Relaxed structures from a DFT study of these cases:
- a single Pt adatom on bare TiN(100)
- a 2-atom Pt cluster on bare TiN(100)
- a 3-atom Pt cluster on bare TiN(100)
- a 4-atom Pt cluster on bare TiN(100)
- a 5-atom Pt cluster on bare TiN(100)
- a 6-atom Pt cluster on bare TiN(100)

They can include metastable forms and reference structures, such as a clean host or a free molecule. Learned potentials proposed many of the starting structures, and made any amorphous part.

A slab (N52Pt6Ti52), relaxed in RPBE with the first 52 atoms held:
110
Lattice="10.77 0 0 0 10.77 0 0 0 24.9" pbc="T T F"
N 0 0 2
Ti 2.071 0.414 2
N 4.142 0.828 2
Ti 6.214 1.243 2
N 8.285 1.657 2
Ti 10.356 2.071 2
N 1.657 2.485 2
Ti 3.728 2.9 2
N 5.799 3.314 2
Ti 7.87 3.728 2
N 9.942 4.142 2
Ti 1.243 4.556 2
N 3.314 4.971 2
Ti 5.385 5.385 2
N 7.456 5.799 2
Ti 9.527 6.214 2
N 0.828 6.628 2
Ti 2.9 7.042 2
N 4.971 7.456 2
Ti 7.042 7.87 2
N 9.113 8.285 2
Ti 0.414 8.699 2
N 2.485 9.113 2
Ti 4.556 9.527 2
N 6.628 9.942 2
Ti 8.699 10.356 2
Ti 0 0 4.112
N 2.071 0.414 4.112
Ti 4.142 0.828 4.112
N 6.214 1.243 4.112
Ti 8.285 1.657 4.112
N 10.356 2.071 4.112
Ti 1.657 2.485 4.112
N 3.728 2.9 4.112
Ti 5.799 3.314 4.112
N 7.87 3.728 4.112
Ti 9.942 4.142 4.112
N 1.243 4.556 4.112
Ti 3.314 4.971 4.112
N 5.385 5.385 4.112
Ti 7.456 5.799 4.112
N 9.527 6.214 4.112
Ti 0.828 6.628 4.112
N 2.9 7.042 4.112
Ti 4.971 7.456 4.112
N 7.042 7.87 4.112
Ti 9.113 8.285 4.112
N 0.414 8.699 4.112
Ti 2.485 9.113 4.112
N 4.556 9.527 4.112
Ti 6.628 9.942 4.112
N 8.699 10.356 4.112
N 10.767 0.002 6.296
Ti 2.098 0.424 6.253
N 4.141 0.83 6.277
Ti 6.199 1.248 6.266
N 8.284 1.657 6.308
Ti 10.352 2.07 6.28
N 1.658 2.484 6.326
Ti 3.74 2.888 6.263
N 5.803 3.317 6.291
Ti 7.859 3.694 6.263
N 9.948 4.14 6.292
Ti 1.281 4.549 6.282
N 3.316 4.971 6.308
Ti 5.36 5.36 6.258
N 7.454 5.794 6.283
Ti 9.538 6.21 6.286
N 0.835 6.626 6.29
Ti 2.899 7.04 6.285
N 4.969 7.456 6.294
Ti 7.037 7.886 6.279
N 9.114 8.292 6.285
Ti 0.431 8.705 6.288
N 2.485 9.113 6.311
Ti 4.542 9.557 6.254
N 6.621 9.943 6.321
Ti 8.676 10.383 6.272
Ti 10.751 0.001 8.316
N 2.061 0.409 8.309
N 6.192 1.259 8.27
N 3.748 2.886 8.271
Ti 9.952 4.135 8.31
Ti 7.466 5.806 8.295
Ti 0.837 6.644 8.322
Ti 4.972 7.442 8.311
Ti 9.099 8.28 8.307
N 4.556 9.518 8.308
N 7.877 3.745 8.419
N 1.231 4.551 8.445
N 5.398 5.397 8.419
N 8.698 10.342 8.44
N 10.359 2.07 8.475
Ti 1.683 2.462 8.495
N 9.531 6.214 8.477
N 2.908 7.044 8.471
N 7.037 7.875 8.48
N 0.415 8.706 8.481
Ti 2.507 9.165 8.528
Ti 6.598 9.943 8.481
Ti 8.253 1.65 8.611
Ti 5.804 3.325 8.56
Ti 3.318 4.939 8.612
Ti 4.154 0.839 8.839
Pt 5.556 0.004 10.847
Pt 2.825 1.819 10.845
Pt 5.512 2.883 10.932
Pt 3.075 10.001 10.94
Pt 7.701 1.467 11.016
Pt 3.364 4.357 11.019

A slab (N52Pt6Ti52), relaxed in PBEsol with the first 52 atoms held:
110
Lattice="10.77 0 0 0 10.77 0 0 0 24.9" pbc="T T F"
N 0 0 2
Ti 2.071 0.414 2
N 4.142 0.828 2
Ti 6.214 1.243 2
N 8.285 1.657 2
Ti 10.356 2.071 2
N 1.657 2.485 2
Ti 3.728 2.9 2
N 5.799 3.314 2
Ti 7.87 3.728 2
N 9.942 4.142 2
Ti 1.243 4.556 2
N 3.314 4.971 2
Ti 5.385 5.385 2
N 7.456 5.799 2
Ti 9.527 6.214 2
N 0.828 6.628 2
Ti 2.9 7.042 2
N 4.971 7.456 2
Ti 7.042 7.87 2
N 9.113 8.285 2
Ti 0.414 8.699 2
N 2.485 9.113 2
Ti 4.556 9.527 2
N 6.628 9.942 2
Ti 8.699 10.356 2
Ti 0 0 4.112
N 2.071 0.414 4.112
Ti 4.142 0.828 4.112
N 6.214 1.243 4.112
Ti 8.285 1.657 4.112
N 10.356 2.071 4.112
Ti 1.657 2.485 4.112
N 3.728 2.9 4.112
Ti 5.799 3.314 4.112
N 7.87 3.728 4.112
Ti 9.942 4.142 4.112
N 1.243 4.556 4.112
Ti 3.314 4.971 4.112
N 5.385 5.385 4.112
Ti 7.456 5.799 4.112
N 9.527 6.214 4.112
Ti 0.828 6.628 4.112
N 2.9 7.042 4.112
Ti 4.971 7.456 4.112
N 7.042 7.87 4.112
Ti 9.113 8.285 4.112
N 0.414 8.699 4.112
Ti 2.485 9.113 4.112
N 4.556 9.527 4.112
Ti 6.628 9.942 4.112
N 8.699 10.356 4.112
N 10.765 0.002 6.235
Ti 2.091 0.423 6.192
Ti 6.205 1.247 6.193
Ti 10.351 2.072 6.213
Ti 3.738 2.893 6.191
N 5.804 3.318 6.236
Ti 7.862 3.697 6.198
N 9.948 4.141 6.231
Ti 1.278 4.551 6.215
Ti 5.362 5.362 6.194
N 7.456 5.795 6.225
Ti 9.539 6.21 6.215
N 0.834 6.627 6.231
Ti 2.899 7.04 6.217
N 4.97 7.453 6.232
Ti 7.038 7.885 6.208
N 9.114 8.291 6.225
Ti 0.429 8.704 6.217
Ti 4.543 9.55 6.192
Ti 8.676 10.382 6.207
N 4.139 0.826 6.262
N 8.285 1.658 6.252
N 1.657 2.486 6.267
N 3.316 4.972 6.252
N 2.484 9.113 6.255
N 6.623 9.942 6.263
Ti 10.754 0.005 8.212
N 2.026 0.407 8.206
N 6.202 1.265 8.156
N 3.751 2.897 8.156
Ti 9.953 4.136 8.207
Ti 7.465 5.802 8.194
Ti 0.838 6.64 8.216
Ti 4.972 7.446 8.207
Ti 9.102 8.282 8.202
N 4.567 9.485 8.205
N 7.882 3.754 8.304
N 1.224 4.555 8.331
N 5.405 5.403 8.305
N 8.703 10.337 8.326
Ti 8.25 1.658 8.445
N 10.359 2.075 8.354
Ti 1.674 2.471 8.364
Ti 5.804 3.322 8.407
Ti 3.328 4.939 8.447
N 9.531 6.216 8.355
N 2.906 7.044 8.351
N 7.043 7.874 8.355
N 0.412 8.701 8.356
Ti 2.501 9.153 8.384
Ti 6.607 9.942 8.357
Ti 4.148 0.835 8.571
Pt 5.528 0.073 10.593
Pt 2.907 1.817 10.594
Pt 5.497 2.86 10.737
Pt 3.114 10.056 10.69
Pt 7.648 1.473 10.791
Pt 3.391 4.31 10.794

A slab (N52Pt6Ti52), relaxed in RPBE with the first 52 atoms held:
110
Lattice="10.77 0 0 0 10.77 0 0 0 24.9" pbc="T T F"
N 0 0 2
Ti 2.071 0.414 2
N 4.142 0.828 2
Ti 6.214 1.243 2
N 8.285 1.657 2
Ti 10.356 2.071 2
N 1.657 2.485 2
Ti 3.728 2.9 2
N 5.799 3.314 2
Ti 7.87 3.728 2
N 9.942 4.142 2
Ti 1.243 4.556 2
N 3.314 4.971 2
Ti 5.385 5.385 2
N 7.456 5.799 2
Ti 9.527 6.214 2
N 0.828 6.628 2
Ti 2.9 7.042 2
N 4.971 7.456 2
Ti 7.042 7.87 2
N 9.113 8.285 2
Ti 0.414 8.699 2
N 2.485 9.113 2
Ti 4.556 9.527 2
N 6.628 9.942 2
Ti 8.699 10.356 2
Ti 0 0 4.112
N 2.071 0.414 4.112
Ti 4.142 0.828 4.112
N 6.214 1.243 4.112
Ti 8.285 1.657 4.112
N 10.356 2.071 4.112
Ti 1.657 2.485 4.112
N 3.728 2.9 4.112
Ti 5.799 3.314 4.112
N 7.87 3.728 4.112
Ti 9.942 4.142 4.112
N 1.243 4.556 4.112
Ti 3.314 4.971 4.112
N 5.385 5.385 4.112
Ti 7.456 5.799 4.112
N 9.527 6.214 4.112
Ti 0.828 6.628 4.112
N 2.9 7.042 4.112
Ti 4.971 7.456 4.112
N 7.042 7.87 4.112
Ti 9.113 8.285 4.112
N 0.414 8.699 4.112
Ti 2.485 9.113 4.112
N 4.556 9.527 4.112
Ti 6.628 9.942 4.112
N 8.699 10.356 4.112
Ti 7.87 3.728 6.233
Ti 7.04 7.879 6.243
Ti 0.417 8.706 6.237
Ti 4.553 9.52 6.236
Ti 8.7 10.348 6.243
N 0 0.002 6.323
Ti 2.071 0.407 6.271
N 4.138 0.829 6.302
Ti 6.213 1.244 6.251
N 8.285 1.658 6.308
Ti 10.353 2.069 6.265
N 1.656 2.483 6.272
Ti 3.722 2.905 6.261
N 5.797 3.315 6.271
N 9.944 4.141 6.271
Ti 1.249 4.552 6.261
N 3.315 4.973 6.272
Ti 5.387 5.387 6.265
N 7.455 5.798 6.308
Ti 9.528 6.212 6.251
N 0.833 6.627 6.302
Ti 2.9 7.048 6.271
N 4.97 7.454 6.323
N 9.117 8.277 6.315
N 2.485 9.113 6.326
N 6.624 9.95 6.315
Ti 1.658 2.498 8.302
Ti 5.79 3.317 8.294
Ti 9.951 4.139 8.294
Ti 3.313 4.958 8.302
N 7.02 7.839 8.313
N 0.459 8.693 8.328
N 4.512 9.533 8.328
N 8.721 10.387 8.313
Ti 0.014 0.048 8.412
Ti 4.115 0.869 8.358
N 6.2 1.274 8.394
Ti 8.277 1.702 8.384
Ti 7.464 5.754 8.384
N 9.541 6.182 8.394
Ti 0.856 6.587 8.358
Ti 4.957 7.408 8.411
Ti 9.139 8.195 8.447
Ti 2.486 9.113 8.446
Ti 6.602 10.03 8.447
N 2.062 0.431 8.468
N 10.366 2.083 8.457
N 3.727 2.903 8.485
N 7.87 3.728 8.481
N 1.244 4.553 8.485
N 5.375 5.373 8.458
N 2.908 7.025 8.468
Pt 7.265 7.837 10.325
Pt 8.476 10.392 10.325
Pt 0.075 8.645 10.363
Pt 4.895 9.583 10.363
Pt 9.032 8.421 12.165
Pt 6.709 9.807 12.165

A slab (N52Pt6Ti52), relaxed in PBEsol with the first 52 atoms held:
110
Lattice="10.77 0 0 0 10.77 0 0 0 24.9" pbc="T T F"
N 0 0 2
Ti 2.071 0.414 2
N 4.142 0.828 2
Ti 6.214 1.243 2
N 8.285 1.657 2
Ti 10.356 2.071 2
N 1.657 2.485 2
Ti 3.728 2.9 2
N 5.799 3.314 2
Ti 7.87 3.728 2
N 9.942 4.142 2
Ti 1.243 4.556 2
N 3.314 4.971 2
Ti 5.385 5.385 2
N 7.456 5.799 2
Ti 9.527 6.214 2
N 0.828 6.628 2
Ti 2.9 7.042 2
N 4.971 7.456 2
Ti 7.042 7.87 2
N 9.113 8.285 2
Ti 0.414 8.699 2
N 2.485 9.113 2
Ti 4.556 9.527 2
N 6.628 9.942 2
Ti 8.699 10.356 2
Ti 0 0 4.112
N 2.071 0.414 4.112
Ti 4.142 0.828 4.112
N 6.214 1.243 4.112
Ti 8.285 1.657 4.112
N 10.356 2.071 4.112
Ti 1.657 2.485 4.112
N 3.728 2.9 4.112
Ti 5.799 3.314 4.112
N 7.87 3.728 4.112
Ti 9.942 4.142 4.112
N 1.243 4.556 4.112
Ti 3.314 4.971 4.112
N 5.385 5.385 4.112
Ti 7.456 5.799 4.112
N 9.527 6.214 4.112
Ti 0.828 6.628 4.112
N 2.9 7.042 4.112
Ti 4.971 7.456 4.112
N 7.042 7.87 4.112
Ti 9.113 8.285 4.112
N 0.414 8.699 4.112
Ti 2.485 9.113 4.112
N 4.556 9.527 4.112
Ti 6.628 9.942 4.112
N 8.699 10.356 4.112
Ti 2.072 0.406 6.208
N 4.138 0.83 6.242
Ti 6.212 1.247 6.188
N 8.285 1.66 6.244
Ti 10.354 2.07 6.199
N 1.657 2.483 6.216
Ti 3.723 2.905 6.195
N 5.797 3.316 6.215
Ti 7.87 3.728 6.175
N 9.944 4.14 6.215
Ti 1.248 4.551 6.195
N 3.314 4.973 6.216
Ti 5.387 5.386 6.199
N 7.455 5.796 6.244
Ti 9.529 6.209 6.188
N 0.833 6.626 6.242
Ti 2.899 7.05 6.208
Ti 7.038 7.88 6.193
N 9.118 8.274 6.25
Ti 0.418 8.708 6.187
Ti 4.552 9.518 6.187
N 6.623 9.953 6.25
Ti 8.702 10.346 6.193
N 0.002 0.004 6.262
N 4.968 7.452 6.262
N 2.485 9.113 6.264
Ti 4.114 0.872 8.25
Ti 1.658 2.499 8.199
Ti 5.79 3.315 8.194
Ti 9.951 4.141 8.194
Ti 3.313 4.957 8.2
Ti 0.857 6.584 8.249
N 7.024 7.82 8.197
N 0.465 8.689 8.216
N 4.506 9.537 8.216
N 8.716 10.406 8.197
Ti 0.017 0.058 8.301
N 6.2 1.277 8.296
Ti 8.276 1.708 8.265
N 10.367 2.085 8.341
N 5.373 5.371 8.342
Ti 7.465 5.748 8.265
N 9.541 6.179 8.296
Ti 4.954 7.399 8.3
Ti 9.139 8.179 8.311
Ti 2.485 9.113 8.33
Ti 6.602 10.047 8.311
N 2.062 0.434 8.354
N 3.726 2.904 8.361
N 7.87 3.728 8.358
N 1.245 4.552 8.361
N 2.909 7.022 8.354
Pt 7.232 7.883 10.157
Pt 0.059 8.68 10.185
Pt 4.912 9.548 10.185
Pt 8.51 10.343 10.156
Pt 9.022 8.461 11.933
Pt 6.719 9.768 11.932
